Relaxed surfaces of Zn2GaScS5 (R3m)

Miller indices refer to the conventional cell with roughly a = 3.8 Å, c = 44.2 Å. A slab's termination, or an adsorbate's site, needn't be the most stable one. Unless it was free, the lattice is the bulk crystal's, which may come from another functional.

A (0001) slab (1 Ga, 5 S, 1 Sc and 2 Zn atoms), relaxed in r2SCAN+rVV10 with the first 3 atoms held:
9
Lattice="3.7615 0 0 -1.8808 3.2576 0 0 0 27.0691" pbc="T T F"
Sc 0 0 11.909
S 1.881 1.086 13.378
Zn 1.881 1.086 15.6
S 0 0 7.439
Zn 0 2.172 8.077
S 0 2.172 10.627
S 0 2.172 16.532
Ga 0 2.172 18.802
S 1.881 1.086 19.674

A (10-11) slab (4 Ga, 20 S, 4 Sc and 8 Zn atoms), relaxed in r2SCAN+rVV10 with the first 14 atoms held:
36
Lattice="3.7615 0 0 -1.8808 14.9067 0 0 0 28.6713" pbc="T T F"
S 1.881 4.215 11.722
Zn 1.881 0.207 12.015
S 0 12.896 12.177
Sc 1.881 11.511 13.367
S 1.881 7.063 13.692
Ga 1.881 3.558 13.948
S 1.881 1.261 14.116
S 0 10.29 14.545
Zn 0 7.844 14.724
S 0 4.452 14.971
Zn 0 0.444 15.264
S 1.881 13.134 15.426
Sc 0 11.748 16.616
S 0 7.301 16.941
S 1.881 0.78 7.803
S 1.881 12.433 8.725
S 0 3.868 8.772
Zn 1.881 14.699 8.806
Ga 1.881 2.492 9.191
Sc 0 11.556 10.1
S 0 7.261 10.312
Ga 0 5.124 10.706
S 0 0.984 10.868
S 1.881 10.154 11.209
Zn 1.881 7.874 11.596
S 0 1.461 17.336
Ga 0 4.974 17.3
S 1.881 10.399 17.751
Zn 1.881 0.437 17.931
Zn 1.881 7.993 18.113
S 1.881 4.344 18.317
S 0 13.25 18.779
Sc 1.881 11.791 19.81
S 1.881 7.667 20.365
Zn 0 8.852 20.724
S 0 11.031 21.274
